Relaxed structures: Fm-3m LiF(100) on Fm-3m CaO(100)

8 cells of LiF(100) on 5 of CaO(100), with [010] along [01-3]; the film is strained by −4.5% and −4.5% in the plane and +3.5% along its normal. The learned potential PET-MAD placed the film on the substrate, for up to three pairs of terminations. DFT then relaxed up to 6 Å on each side of the interface, with the rest of the substrate held and the rest of the film rigid, and the same atoms of each slab alone.

The interface (40 Ca, 72 F, 72 Li and 40 O atoms), relaxed in r2SCAN+rVV10:
224
Lattice="3.3892 6.7783 0 -6.7783 3.3892 0 0 0 50.4" pbc="T T F"
Ca -1.694 1.692 7.196
O -3.39 3.386 7.227
O -0.001 3.386 7.227
Ca -5.083 5.081 7.196
Ca -1.694 5.081 7.196
Ca 1.696 5.081 7.196
O -3.39 6.775 7.227
O -0.001 6.775 7.227
O 3.389 6.775 7.227
Ca -1.694 8.47 7.196
O -1.695 1.694 9.572
Ca -6.778 3.388 9.562
Ca -3.389 3.388 9.562
Ca 0.001 3.388 9.562
O -5.085 5.084 9.572
O -1.695 5.084 9.572
O 1.694 5.084 9.572
Ca -3.389 6.777 9.562
Ca 0.001 6.777 9.562
O -1.695 8.473 9.572
O 0 0 11.954
Ca -1.695 1.695 11.954
O -3.389 3.389 11.954
O 0 3.389 11.954
Ca -5.084 5.084 11.954
Ca -1.695 5.084 11.954
Ca 1.695 5.084 11.954
O -3.389 6.778 11.954
O 0 6.778 11.954
Ca -1.695 8.473 11.954
Ca 0 0 14.351
O -1.695 1.695 14.351
Ca -3.389 3.389 14.351
Ca 0 3.389 14.351
O -5.084 5.084 14.351
O -1.695 5.084 14.351
O 1.695 5.084 14.351
Ca -3.389 6.778 14.351
Ca 0 6.778 14.351
O -1.695 8.473 14.351
O 0 0 16.747
Ca -1.695 1.695 16.747
O -3.389 3.389 16.747
O 0 3.389 16.747
Ca -5.084 5.084 16.747
Ca -1.695 5.084 16.747
Ca 1.695 5.084 16.747
O -3.389 6.778 16.747
O 0 6.778 16.747
Ca -1.695 8.473 16.747
Ca 0 0 19.144
O -1.695 1.695 19.144
Ca -3.389 3.389 19.144
Ca 0 3.389 19.144
O -5.084 5.084 19.144
O -1.695 5.084 19.144
O 1.695 5.084 19.144
Ca -3.389 6.778 19.144
Ca 0 6.778 19.144
O -1.695 8.473 19.144
O 0.001 0 21.536
Ca -1.69 1.699 21.527
O -3.382 3.39 21.541
O 0.001 3.397 21.541
Ca -5.08 5.079 21.528
Ca -1.694 5.084 21.542
Ca 1.69 5.088 21.527
O -3.389 6.77 21.539
O -0.008 6.78 21.539
Ca -1.699 8.469 21.528
O -1.677 1.711 23.861
Ca -3.381 3.362 23.904
Ca 0.028 3.396 23.905
O -5.068 5.064 23.867
O -1.692 5.087 23.948
O 1.68 5.102 23.862
Ca -3.417 6.771 23.9
Ca -0.006 6.808 23.902
Ca 3.388 6.777 23.884
O -1.715 8.458 23.868
Li -1.687 5.105 25.904
F -2.615 3.427 26.417
F 0.001 4.189 26.425
F -3.373 6.049 26.406
F -0.753 6.801 26.413
Li -2.446 7.714 26.649
Li -3.377 1.725 26.742
Li -0.917 2.531 26.706
Li 1.705 3.43 26.744
Li -4.278 4.355 26.666
Li 0.904 5.885 26.691
F 0.81 1.734 26.814
F -5.073 2.628 26.803
F 1.706 7.613 26.816
F -4.176 8.511 26.806
Li 0.012 0.038 26.988
Li -1.705 0.875 28.793
F -3.38 1.73 28.758
Li 0.853 1.75 28.79
Li -5.053 2.584 28.785
F -0.866 2.599 28.767
F 1.706 3.426 28.76
Li -2.535 3.46 28.783
F -4.206 4.301 28.766
Li -0.026 4.274 28.783
F -1.685 5.119 28.816
F 0.836 5.938 28.765
Li -3.342 5.968 28.775
Li -0.841 6.778 28.778
F -2.503 7.641 28.765
Li -4.217 8.489 28.787
F 0.011 0.036 28.872
Li 0.01 0.036 30.855
F -1.692 0.883 30.852
Li -3.381 1.731 30.865
F 0.857 1.738 30.852
F -5.067 2.579 30.853
Li -0.844 2.58 30.863
F -2.536 3.424 30.862
Li 1.705 3.425 30.858
Li -4.226 4.279 30.862
F 0.011 4.269 30.861
Li -1.686 5.12 30.854
F 2.552 5.114 30.852
F -3.38 5.972 30.862
Li 0.855 5.962 30.863
F -0.833 6.815 30.862
Li -2.527 7.661 30.863
F 0.01 0.037 32.919
Li -1.685 0.884 32.919
F -3.38 1.731 32.919
Li 0.857 1.731 32.919
Li -5.074 2.579 32.919
F -0.838 2.579 32.919
Li -2.532 3.426 32.919
F 1.704 3.426 32.919
F -4.227 4.273 32.919
Li 0.01 4.273 32.919
F -1.685 5.12 32.919
Li 2.551 5.12 32.919
Li -3.38 5.968 32.919
F 0.857 5.968 32.919
Li -0.838 6.815 32.919
F -2.532 7.662 32.919
Li 0.01 0.037 34.973
F -1.685 0.884 34.973
Li -3.38 1.731 34.973
F 0.857 1.731 34.973
F -5.074 2.579 34.973
Li -0.838 2.579 34.973
F -2.532 3.426 34.973
Li 1.704 3.426 34.973
Li -4.227 4.273 34.973
F 0.01 4.273 34.973
Li -1.685 5.12 34.973
F 2.551 5.12 34.973
F -3.38 5.968 34.973
Li 0.857 5.968 34.973
F -0.838 6.815 34.973
Li -2.532 7.662 34.973
F 0.01 0.037 37.026
Li -1.685 0.884 37.026
F -3.38 1.731 37.026
Li 0.857 1.731 37.026
Li -5.074 2.579 37.026
F -0.838 2.579 37.026
Li -2.532 3.426 37.026
F 1.704 3.426 37.026
F -4.227 4.273 37.026
Li 0.01 4.273 37.026
F -1.685 5.12 37.026
Li 2.551 5.12 37.026
Li -3.38 5.968 37.026
F 0.857 5.968 37.026
Li -0.838 6.815 37.026
F -2.532 7.662 37.026
Li 0.01 0.037 39.08
F -1.685 0.884 39.08
Li -3.38 1.731 39.08
F 0.857 1.731 39.08
F -5.074 2.579 39.08
Li -0.838 2.579 39.08
F -2.532 3.426 39.08
Li 1.704 3.426 39.08
Li -4.227 4.273 39.08
F 0.01 4.273 39.08
Li -1.685 5.12 39.08
F 2.551 5.12 39.08
F -3.38 5.968 39.08
Li 0.857 5.968 39.08
F -0.838 6.815 39.08
Li -2.532 7.662 39.08
F 0.012 0.036 41.143
Li -1.683 0.883 41.145
F -3.377 1.731 41.143
Li 0.859 1.731 41.145
Li -5.072 2.578 41.145
F -0.835 2.578 41.143
Li -2.53 3.425 41.145
F 1.707 3.426 41.143
F -4.224 4.273 41.143
Li 0.011 4.272 41.145
F -1.683 5.12 41.143
Li 2.553 5.12 41.145
Li -3.378 5.967 41.145
F 0.859 5.967 41.143
Li -0.836 6.814 41.145
F -2.53 7.662 41.143
Li 0.012 0.034 43.147
Li -3.377 1.728 43.147
Li -0.835 2.576 43.147
Li 1.707 3.423 43.147
Li -4.224 4.27 43.147
Li -1.682 5.118 43.147
Li 0.859 5.965 43.147
Li -2.53 7.66 43.147
F -1.681 0.884 43.23
F 0.861 1.731 43.23
F -5.071 2.578 43.23
F -2.529 3.426 43.23
F 0.013 4.273 43.23
F 2.555 5.12 43.23
F -3.376 5.968 43.23
F -0.834 6.815 43.23

The strained slab of Fm-3m LiF(100) alone (72 F and 72 Li atoms), relaxed in r2SCAN+rVV10:
144
Lattice="3.3892 6.7783 0 -6.7783 3.3892 0 0 0 30.24" pbc="T T F"
Li 0.011 0.034 6.938
F -1.683 0.882 6.882
Li -3.378 1.73 6.938
F 0.859 1.729 6.881
F -5.073 2.577 6.881
Li -0.836 2.577 6.94
F -2.53 3.424 6.88
Li 1.706 3.424 6.937
Li -4.225 4.27 6.94
F 0.012 4.271 6.881
Li -1.683 5.118 6.939
F 2.553 5.118 6.881
F -3.378 5.966 6.882
Li 0.859 5.966 6.939
F -0.836 6.813 6.881
Li -2.531 7.66 6.94
Li -1.684 0.883 8.942
Li 0.858 1.73 8.944
Li -5.073 2.577 8.945
Li -2.531 3.424 8.949
Li 0.011 4.271 8.946
Li 2.553 5.119 8.946
Li -3.379 5.966 8.943
Li -0.836 6.814 8.945
F 0.011 0.035 8.956
F -3.378 1.73 8.956
F -0.837 2.577 8.956
F 1.705 3.425 8.956
F -4.226 4.272 8.956
F -1.684 5.119 8.956
F 0.858 5.966 8.956
F -2.531 7.661 8.956
Li 0.01 0.036 11.01
F -1.685 0.883 11.012
Li -3.379 1.73 11.011
F 0.857 1.73 11.012
F -5.074 2.578 11.012
Li -0.837 2.577 11.013
F -2.532 3.425 11.011
Li 1.705 3.425 11.01
Li -4.227 4.273 11.013
F 0.01 4.272 11.012
Li -1.685 5.12 11.011
F 2.552 5.12 11.011
F -3.379 5.967 11.012
Li 0.857 5.967 11.013
F -0.837 6.814 11.012
Li -2.532 7.661 11.012
F 0.009 0.036 13.067
Li -1.686 0.884 13.067
F -3.38 1.731 13.067
Li 0.856 1.731 13.067
Li -5.075 2.578 13.067
F -0.839 2.578 13.067
Li -2.533 3.426 13.067
F 1.703 3.426 13.067
F -4.228 4.273 13.067
Li 0.009 4.273 13.067
F -1.686 5.12 13.067
Li 2.551 5.12 13.067
Li -3.38 5.968 13.067
F 0.856 5.968 13.067
Li -0.839 6.815 13.067
F -2.533 7.662 13.067
Li 0.009 0.036 15.12
F -1.686 0.884 15.12
Li -3.38 1.731 15.12
F 0.856 1.731 15.12
F -5.075 2.578 15.12
Li -0.839 2.578 15.12
F -2.533 3.426 15.12
Li 1.703 3.426 15.12
Li -4.228 4.273 15.12
F 0.009 4.273 15.12
Li -1.686 5.12 15.12
F 2.551 5.12 15.12
F -3.38 5.968 15.12
Li 0.856 5.968 15.12
F -0.839 6.815 15.12
Li -2.533 7.662 15.12
F 0.009 0.036 17.174
Li -1.686 0.884 17.174
F -3.38 1.731 17.174
Li 0.856 1.731 17.174
Li -5.075 2.578 17.174
F -0.839 2.578 17.174
Li -2.533 3.426 17.174
F 1.703 3.426 17.174
F -4.228 4.273 17.174
Li 0.009 4.273 17.174
F -1.686 5.12 17.174
Li 2.551 5.12 17.174
Li -3.38 5.968 17.174
F 0.856 5.968 17.174
Li -0.839 6.815 17.174
F -2.533 7.662 17.174
Li 0.009 0.036 19.227
F -1.686 0.884 19.227
Li -3.38 1.731 19.227
F 0.856 1.731 19.227
F -5.075 2.578 19.227
Li -0.839 2.578 19.227
F -2.533 3.426 19.227
Li 1.703 3.426 19.227
Li -4.228 4.273 19.227
F 0.009 4.273 19.227
Li -1.686 5.12 19.227
F 2.551 5.12 19.227
F -3.38 5.968 19.227
Li 0.856 5.968 19.227
F -0.839 6.815 19.227
Li -2.533 7.662 19.227
F 0.011 0.036 21.291
Li -1.684 0.883 21.293
F -3.378 1.731 21.291
Li 0.858 1.73 21.293
Li -5.073 2.578 21.293
F -0.836 2.578 21.291
Li -2.531 3.425 21.293
F 1.706 3.426 21.291
F -4.225 4.273 21.291
Li 0.011 4.272 21.293
F -1.683 5.12 21.291
Li 2.553 5.12 21.293
Li -3.378 5.967 21.293
F 0.859 5.967 21.291
Li -0.837 6.814 21.293
F -2.53 7.662 21.291
Li 0.011 0.034 23.294
Li -3.378 1.728 23.294
Li -0.836 2.576 23.294
Li 1.706 3.423 23.294
Li -4.225 4.27 23.294
Li -1.683 5.118 23.294
Li 0.859 5.965 23.294
Li -2.53 7.66 23.294
F -1.682 0.884 23.377
F 0.86 1.731 23.377
F -5.071 2.578 23.377
F -2.529 3.426 23.377
F 0.012 4.273 23.377
F 2.554 5.12 23.377
F -3.377 5.968 23.377
F -0.835 6.815 23.377
